Relaxed structures from a DFT study of Ta(CH3)3Cl2 adsorbed on Al-terminated Al3Ta(110)

They can include metastable forms and reference structures, such as a clean host or a free molecule. Learned potentials proposed many of the starting structures, and made any amorphous part.

A slab (Al66C3Cl2H9Ta19), relaxed in rev-vdW-DF2 with the first 48 atoms held:
99
Lattice="10.8783 0 0 -2.7196 12.8247 0 0 0 27.5" pbc="T T F"
Al 1.36 2.138 6
Al 4.079 2.138 6
Al 6.799 2.138 6
Al 9.518 2.138 6
Al -1.36 6.412 6
Al 1.36 6.412 6
Al 4.079 6.412 6
Al 6.799 6.412 6
Al -1.36 10.687 6
Al 1.36 10.687 6
Al 4.079 10.687 6
Al 6.799 10.687 6
Al 0 0 7.36
Ta 2.72 0 7.36
Al 5.439 0 7.36
Ta 8.159 0 7.36
Ta 0 4.275 7.36
Al 2.72 4.275 7.36
Ta 5.439 4.275 7.36
Al 8.159 4.275 7.36
Al 0 8.55 7.36
Ta 2.72 8.55 7.36
Al 5.439 8.55 7.36
Ta 8.159 8.55 7.36
Al 1.36 2.138 8.72
Al 4.079 2.138 8.72
Al 6.799 2.138 8.72
Al 9.518 2.138 8.72
Al -1.36 6.412 8.72
Al 1.36 6.412 8.72
Al 4.079 6.412 8.72
Al 6.799 6.412 8.72
Al -1.36 10.687 8.72
Al 1.36 10.687 8.72
Al 4.079 10.687 8.72
Al 6.799 10.687 8.72
Ta 0 0 10.079
Al 2.72 0 10.079
Ta 5.439 0 10.079
Al 8.159 0 10.079
Al 0 4.275 10.079
Ta 2.72 4.275 10.079
Al 5.439 4.275 10.079
Ta 8.159 4.275 10.079
Ta 0 8.55 10.079
Al 2.72 8.55 10.079
Ta 5.439 8.55 10.079
Al 8.159 8.55 10.079
Al 1.359 2.133 11.411
Al 4.08 2.137 11.415
Al 6.799 2.139 11.412
Al 9.519 2.138 11.411
Al -1.359 6.413 11.413
Al 1.359 6.412 11.415
Al 4.08 6.412 11.412
Al 6.799 6.412 11.412
Al -1.36 10.687 11.424
Al 1.358 10.688 11.401
Al 4.078 10.688 11.412
Al 6.801 10.686 11.406
Ta 8.159 0.004 12.785
Ta 0.001 4.273 12.793
Ta 5.439 4.275 12.79
Ta 2.72 8.55 12.789
Ta 8.158 8.55 12.775
Ta 0.001 12.813 12.795
Al 5.443 0.007 12.999
Al 2.721 4.276 13.004
Al 8.158 4.277 13.003
Al 5.44 8.55 12.999
Al -0.004 8.557 13.007
Al -2.717 12.813 13.013
Al 1.361 2.136 14.049
Al 9.518 2.136 14.045
Al 6.801 6.417 14.049
Al 1.376 10.696 14.026
Al 6.798 10.682 14.031
Al 4.078 2.132 14.054
Al 6.797 2.138 14.053
Al -1.36 6.417 14.053
Al 1.359 6.414 14.054
Al 4.082 6.414 14.053
Al -1.365 10.665 14.121
Al 4.087 10.689 14.051
H 0.551 0.092 16.266
H 7.384 8.667 16.411
H 9.68 0.234 16.625
Cl -0.99 10.243 16.755
H 5.84 9.426 16.908
C 7.947 12.82 17.058
C 6.866 9.187 17.234
H 0.006 0.74 17.847
Ta 7.926 10.891 17.987
H 6.789 8.493 18.095
Cl 6.1 11.497 19.261
H -1.301 9.577 19.718
C -1.722 10.596 19.724
H -0.876 11.304 19.683
H -2.267 10.75 20.665

A slab (Al66C3Cl2H9Ta19), relaxed in rev-vdW-DF2 with the first 48 atoms held:
99
Lattice="10.8783 0 0 -2.7196 12.8247 0 0 0 27.5" pbc="T T F"
Al 1.36 2.138 6
Al 4.079 2.138 6
Al 6.799 2.138 6
Al 9.518 2.138 6
Al -1.36 6.412 6
Al 1.36 6.412 6
Al 4.079 6.412 6
Al 6.799 6.412 6
Al -1.36 10.687 6
Al 1.36 10.687 6
Al 4.079 10.687 6
Al 6.799 10.687 6
Al 0 0 7.36
Ta 2.72 0 7.36
Al 5.439 0 7.36
Ta 8.159 0 7.36
Ta 0 4.275 7.36
Al 2.72 4.275 7.36
Ta 5.439 4.275 7.36
Al 8.159 4.275 7.36
Al 0 8.55 7.36
Ta 2.72 8.55 7.36
Al 5.439 8.55 7.36
Ta 8.159 8.55 7.36
Al 1.36 2.138 8.72
Al 4.079 2.138 8.72
Al 6.799 2.138 8.72
Al 9.518 2.138 8.72
Al -1.36 6.412 8.72
Al 1.36 6.412 8.72
Al 4.079 6.412 8.72
Al 6.799 6.412 8.72
Al -1.36 10.687 8.72
Al 1.36 10.687 8.72
Al 4.079 10.687 8.72
Al 6.799 10.687 8.72
Ta 0 0 10.079
Al 2.72 0 10.079
Ta 5.439 0 10.079
Al 8.159 0 10.079
Al 0 4.275 10.079
Ta 2.72 4.275 10.079
Al 5.439 4.275 10.079
Ta 8.159 4.275 10.079
Ta 0 8.55 10.079
Al 2.72 8.55 10.079
Ta 5.439 8.55 10.079
Al 8.159 8.55 10.079
Al 1.36 2.138 11.412
Al 4.08 2.135 11.414
Al 6.799 2.138 11.413
Al 9.519 2.139 11.412
Al -1.359 6.412 11.411
Al 1.36 6.414 11.412
Al 4.08 6.412 11.41
Al 6.8 6.411 11.414
Al -1.358 10.688 11.41
Al 1.36 10.688 11.422
Al 4.079 10.686 11.402
Al 6.799 10.687 11.412
Ta 8.16 0.001 12.787
Ta 0 4.275 12.789
Ta 5.44 4.272 12.791
Ta 8.16 8.548 12.788
Ta 2.723 8.558 12.787
Ta -0.002 12.821 12.783
Al 0 0.004 12.999
Al 2.72 4.271 13.004
Al 8.159 4.274 13.003
Al 5.443 8.546 13
Al 0.005 8.562 13.014
Al 2.716 12.815 13.009
Al -1.357 6.413 14.048
Al 1.363 6.411 14.045
Al 4.078 6.413 14.045
Al -1.362 10.697 14.042
Al 4.094 10.684 14.024
Al 1.364 2.132 14.051
Al 4.078 2.131 14.054
Al 6.798 2.135 14.052
Al 9.521 2.138 14.05
Al 6.798 6.412 14.054
Al 1.362 10.697 14.118
Al 6.804 10.687 14.052
H 0.01 8.556 16.164
H 3.427 8.695 16.252
Cl 1.552 11.048 16.763
C -0.119 8.475 17.26
C 3.548 8.698 17.354
H -0.375 7.433 17.508
H -0.969 9.124 17.54
H 4.282 9.485 17.612
H 3.952 7.721 17.662
Ta 1.661 9.142 18.24
Cl 1.708 7.371 19.713
H 0.614 11.18 19.721
H 2.388 11.316 19.71
C 1.551 10.604 19.809
H 1.592 10.146 20.807

A slab (Al66C3Cl2H9Ta19), relaxed in rev-vdW-DF2 with the first 48 atoms held:
99
Lattice="10.8783 0 0 -2.7196 12.8247 0 0 0 27.5" pbc="T T F"
Al 1.36 2.138 6
Al 4.079 2.138 6
Al 6.799 2.138 6
Al 9.518 2.138 6
Al -1.36 6.412 6
Al 1.36 6.412 6
Al 4.079 6.412 6
Al 6.799 6.412 6
Al -1.36 10.687 6
Al 1.36 10.687 6
Al 4.079 10.687 6
Al 6.799 10.687 6
Al 0 0 7.36
Ta 2.72 0 7.36
Al 5.439 0 7.36
Ta 8.159 0 7.36
Ta 0 4.275 7.36
Al 2.72 4.275 7.36
Ta 5.439 4.275 7.36
Al 8.159 4.275 7.36
Al 0 8.55 7.36
Ta 2.72 8.55 7.36
Al 5.439 8.55 7.36
Ta 8.159 8.55 7.36
Al 1.36 2.138 8.72
Al 4.079 2.138 8.72
Al 6.799 2.138 8.72
Al 9.518 2.138 8.72
Al -1.36 6.412 8.72
Al 1.36 6.412 8.72
Al 4.079 6.412 8.72
Al 6.799 6.412 8.72
Al -1.36 10.687 8.72
Al 1.36 10.687 8.72
Al 4.079 10.687 8.72
Al 6.799 10.687 8.72
Ta 0 0 10.079
Al 2.72 0 10.079
Ta 5.439 0 10.079
Al 8.159 0 10.079
Al 0 4.275 10.079
Ta 2.72 4.275 10.079
Al 5.439 4.275 10.079
Ta 8.159 4.275 10.079
Ta 0 8.55 10.079
Al 2.72 8.55 10.079
Ta 5.439 8.55 10.079
Al 8.159 8.55 10.079
Al 1.359 2.133 11.411
Al 4.079 2.136 11.415
Al 6.799 2.139 11.412
Al 9.519 2.138 11.411
Al -1.359 6.413 11.412
Al 1.359 6.412 11.415
Al 4.079 6.412 11.412
Al 6.798 6.412 11.412
Al -1.361 10.687 11.425
Al 1.358 10.688 11.402
Al 4.078 10.687 11.412
Al 6.8 10.686 11.406
Ta 8.158 0.004 12.783
Ta 0 4.273 12.793
Ta 5.438 4.275 12.79
Ta 2.719 8.55 12.789
Ta 8.157 8.55 12.774
Ta 0 12.813 12.795
Al 5.442 0.006 12.999
Al 2.72 4.275 13.005
Al 8.158 4.277 13.003
Al 5.439 8.55 12.999
Al -0.005 8.558 13.009
Al -2.718 12.812 13.013
Al 1.361 2.135 14.049
Al 9.518 2.136 14.046
Al 6.801 6.417 14.048
Al 1.374 10.696 14.028
Al 6.796 10.682 14.03
Al 4.077 2.132 14.054
Al 6.797 2.138 14.053
Al -1.361 6.416 14.052
Al 1.358 6.414 14.053
Al 4.081 6.414 14.053
Al -1.367 10.666 14.124
Al 4.085 10.689 14.051
H 0.409 0.081 16.263
H 7.386 8.614 16.383
H 9.541 0.192 16.642
Cl -1.038 10.276 16.765
H 5.811 9.322 16.856
C 7.816 12.786 17.062
C 6.84 9.116 17.198
H -0.128 0.698 17.859
Ta 7.837 10.847 17.972
H 6.77 8.418 18.058
Cl 5.976 11.394 19.223
H -1.371 9.57 19.711
C -1.83 10.572 19.725
H -1.011 11.312 19.711
H 8.481 10.691 20.659

A slab (Al66C3Cl2H9Ta19), relaxed in rev-vdW-DF2 with the first 48 atoms held:
99
Lattice="10.8783 0 0 -2.7196 12.8247 0 0 0 27.5" pbc="T T F"
Al 1.36 2.138 6
Al 4.079 2.138 6
Al 6.799 2.138 6
Al 9.518 2.138 6
Al -1.36 6.412 6
Al 1.36 6.412 6
Al 4.079 6.412 6
Al 6.799 6.412 6
Al -1.36 10.687 6
Al 1.36 10.687 6
Al 4.079 10.687 6
Al 6.799 10.687 6
Al 0 0 7.36
Ta 2.72 0 7.36
Al 5.439 0 7.36
Ta 8.159 0 7.36
Ta 0 4.275 7.36
Al 2.72 4.275 7.36
Ta 5.439 4.275 7.36
Al 8.159 4.275 7.36
Al 0 8.55 7.36
Ta 2.72 8.55 7.36
Al 5.439 8.55 7.36
Ta 8.159 8.55 7.36
Al 1.36 2.138 8.72
Al 4.079 2.138 8.72
Al 6.799 2.138 8.72
Al 9.518 2.138 8.72
Al -1.36 6.412 8.72
Al 1.36 6.412 8.72
Al 4.079 6.412 8.72
Al 6.799 6.412 8.72
Al -1.36 10.687 8.72
Al 1.36 10.687 8.72
Al 4.079 10.687 8.72
Al 6.799 10.687 8.72
Ta 0 0 10.079
Al 2.72 0 10.079
Ta 5.439 0 10.079
Al 8.159 0 10.079
Al 0 4.275 10.079
Ta 2.72 4.275 10.079
Al 5.439 4.275 10.079
Ta 8.159 4.275 10.079
Ta 0 8.55 10.079
Al 2.72 8.55 10.079
Ta 5.439 8.55 10.079
Al 8.159 8.55 10.079
Al 1.36 2.14 11.411
Al 4.079 2.137 11.413
Al 6.798 2.136 11.413
Al 9.518 2.137 11.413
Al -1.359 6.411 11.399
Al 1.36 6.413 11.423
Al 4.078 6.413 11.409
Al 6.798 6.412 11.413
Al -1.359 10.688 11.414
Al 1.359 10.686 11.413
Al 4.079 10.688 11.413
Al 6.798 10.689 11.411
Ta 2.719 -0.001 12.791
Ta 8.158 -0.001 12.789
Ta -0.002 4.285 12.788
Ta 5.437 4.274 12.789
Ta 2.721 8.546 12.781
Ta 8.158 8.551 12.787
Al 2.715 4.288 13.015
Al 8.155 4.271 13
Al 0.004 8.541 13.007
Al 5.44 8.553 12.999
Al 2.719 12.823 13.004
Al 8.158 12.823 13.002
Al 1.356 2.136 14.044
Al 4.077 2.139 14.049
Al 9.519 2.139 14.049
Al 4.081 6.422 14.042
Al 9.503 6.41 14.022
Al 6.799 2.138 14.054
Al 1.358 6.425 14.116
Al 6.794 6.412 14.052
Al -1.36 10.686 14.052
Al 1.361 10.682 14.054
Al 4.076 10.682 14.05
Al 6.797 10.687 14.05
H 2.474 4.154 16.187
H -0.79 4.518 16.294
Cl 1.168 6.846 16.734
C 2.697 4.203 17.272
C -0.933 4.623 17.39
H 3.566 4.873 17.399
H 2.97 3.195 17.62
H 9.271 5.481 17.562
H 9.462 3.708 17.766
Ta 0.975 4.988 18.267
H 2.16 6.991 19.683
H 0.402 7.258 19.664
Cl 0.842 3.264 19.787
C 1.183 6.49 19.788
H 1.109 6.068 20.8

A slab (Al66C3Cl2H9Ta19), relaxed in rev-vdW-DF2 with the first 48 atoms held:
99
Lattice="10.8783 0 0 -2.7196 12.8247 0 0 0 27.5" pbc="T T F"
Al 1.36 2.138 6
Al 4.079 2.138 6
Al 6.799 2.138 6
Al 9.518 2.138 6
Al -1.36 6.412 6
Al 1.36 6.412 6
Al 4.079 6.412 6
Al 6.799 6.412 6
Al -1.36 10.687 6
Al 1.36 10.687 6
Al 4.079 10.687 6
Al 6.799 10.687 6
Al 0 0 7.36
Ta 2.72 0 7.36
Al 5.439 0 7.36
Ta 8.159 0 7.36
Ta 0 4.275 7.36
Al 2.72 4.275 7.36
Ta 5.439 4.275 7.36
Al 8.159 4.275 7.36
Al 0 8.55 7.36
Ta 2.72 8.55 7.36
Al 5.439 8.55 7.36
Ta 8.159 8.55 7.36
Al 1.36 2.138 8.72
Al 4.079 2.138 8.72
Al 6.799 2.138 8.72
Al 9.518 2.138 8.72
Al -1.36 6.412 8.72
Al 1.36 6.412 8.72
Al 4.079 6.412 8.72
Al 6.799 6.412 8.72
Al -1.36 10.687 8.72
Al 1.36 10.687 8.72
Al 4.079 10.687 8.72
Al 6.799 10.687 8.72
Ta 0 0 10.079
Al 2.72 0 10.079
Ta 5.439 0 10.079
Al 8.159 0 10.079
Al 0 4.275 10.079
Ta 2.72 4.275 10.079
Al 5.439 4.275 10.079
Ta 8.159 4.275 10.079
Ta 0 8.55 10.079
Al 2.72 8.55 10.079
Ta 5.439 8.55 10.079
Al 8.159 8.55 10.079
Al 1.359 2.138 11.412
Al 4.08 2.138 11.401
Al 6.799 2.137 11.421
Al 9.517 2.136 11.409
Al -1.36 6.412 11.412
Al 1.359 6.414 11.414
Al 4.079 6.413 11.412
Al 6.799 6.41 11.412
Al -1.36 10.686 11.412
Al 1.36 10.687 11.413
Al 4.079 10.689 11.414
Al 6.799 10.687 11.412
Ta 2.719 -0.001 12.787
Ta 8.161 0.003 12.781
Ta -0.001 4.276 12.788
Ta 5.437 4.265 12.789
Ta 8.159 8.549 12.789
Ta 2.719 8.552 12.791
Al 5.444 0.009 13.007
Al 2.716 4.279 13
Al 8.154 4.262 13.014
Al 0 8.55 13.003
Al 5.438 8.553 13.004
Al -2.718 12.821 12.998
Al 4.065 2.14 14.023
Al 9.522 2.127 14.04
Al 4.081 6.411 14.048
Al 6.796 6.413 14.045
Al 9.516 6.411 14.049
Al 1.356 2.137 14.052
Al 6.798 2.125 14.117
Al 1.361 6.412 14.054
Al -1.362 10.687 14.05
Al 1.361 10.689 14.052
Al 4.081 10.693 14.054
Al 6.795 10.692 14.05
H 8.02 4.344 16.17
H 4.719 4.062 16.306
Cl 6.627 1.706 16.73
C 8.234 4.309 17.257
H 9.09 3.625 17.402
C 4.593 3.985 17.406
H 3.891 3.155 17.608
H 8.525 5.317 17.59
H 4.15 4.924 17.771
Ta 6.5 3.569 18.264
H 5.882 1.313 19.666
H 7.647 1.533 19.662
C 6.685 2.06 19.78
Cl 6.426 5.292 19.789
H 6.636 2.482 20.794

A slab (Al66C3Cl2H9Ta19), relaxed in rev-vdW-DF2 with the first 48 atoms held:
99
Lattice="10.8783 0 0 -2.7196 12.8247 0 0 0 27.5" pbc="T T F"
Al 1.36 2.138 6
Al 4.079 2.138 6
Al 6.799 2.138 6
Al 9.518 2.138 6
Al -1.36 6.412 6
Al 1.36 6.412 6
Al 4.079 6.412 6
Al 6.799 6.412 6
Al -1.36 10.687 6
Al 1.36 10.687 6
Al 4.079 10.687 6
Al 6.799 10.687 6
Al 0 0 7.36
Ta 2.72 0 7.36
Al 5.439 0 7.36
Ta 8.159 0 7.36
Ta 0 4.275 7.36
Al 2.72 4.275 7.36
Ta 5.439 4.275 7.36
Al 8.159 4.275 7.36
Al 0 8.55 7.36
Ta 2.72 8.55 7.36
Al 5.439 8.55 7.36
Ta 8.159 8.55 7.36
Al 1.36 2.138 8.72
Al 4.079 2.138 8.72
Al 6.799 2.138 8.72
Al 9.518 2.138 8.72
Al -1.36 6.412 8.72
Al 1.36 6.412 8.72
Al 4.079 6.412 8.72
Al 6.799 6.412 8.72
Al -1.36 10.687 8.72
Al 1.36 10.687 8.72
Al 4.079 10.687 8.72
Al 6.799 10.687 8.72
Ta 0 0 10.079
Al 2.72 0 10.079
Ta 5.439 0 10.079
Al 8.159 0 10.079
Al 0 4.275 10.079
Ta 2.72 4.275 10.079
Al 5.439 4.275 10.079
Ta 8.159 4.275 10.079
Ta 0 8.55 10.079
Al 2.72 8.55 10.079
Ta 5.439 8.55 10.079
Al 8.159 8.55 10.079
Al 1.361 2.135 11.38
Al 4.083 2.137 11.438
Al 6.794 2.135 11.439
Al 9.517 2.135 11.382
Al -1.361 6.411 11.415
Al 1.363 6.42 11.42
Al 4.08 6.41 11.423
Al 6.796 6.403 11.421
Al -1.36 10.69 11.388
Al 1.36 10.69 11.43
Al 4.079 10.688 11.433
Al 6.801 10.689 11.388
Ta 2.706 0 12.76
Ta 8.175 0.001 12.755
Ta -0.001 4.282 12.789
Ta 5.44 4.259 12.79
Ta 8.161 8.544 12.789
Ta 2.72 8.574 12.794
Al 2.721 12.794 12.921
Al 8.152 4.25 13.017
Al 2.726 4.261 13.017
Al 0.001 8.559 13.008
Al 5.44 8.556 13.02
Al -2.719 12.817 12.976
Al 1.329 2.11 13.979
Al 9.55 2.105 13.983
Al -1.384 10.713 14.003
Al 6.821 10.713 14.002
Al 1.377 6.427 14.059
Al 4.079 6.413 14.065
Al 6.787 6.397 14.059
Al 9.517 6.411 14.052
Al 4.093 2.106 14.167
Al 6.779 2.09 14.179
Al 1.36 10.686 14.162
Al 4.085 10.692 14.165
Ta 5.396 0.185 15.756
H 7.643 2.597 15.918
H 3.271 2.696 15.902
C 3.818 1.824 16.349
C 6.979 1.812 16.367
Cl 1.062 11.076 16.419
Cl 4.381 11.146 16.416
H 3 1.179 16.71
H 7.707 1.145 16.858
H 6.428 2.382 17.125
H 4.324 2.29 17.204
C 5.299 0.185 18.022
H 4.249 0.176 18.349
H 3.048 12.099 18.424
H 5.783 1.052 18.494
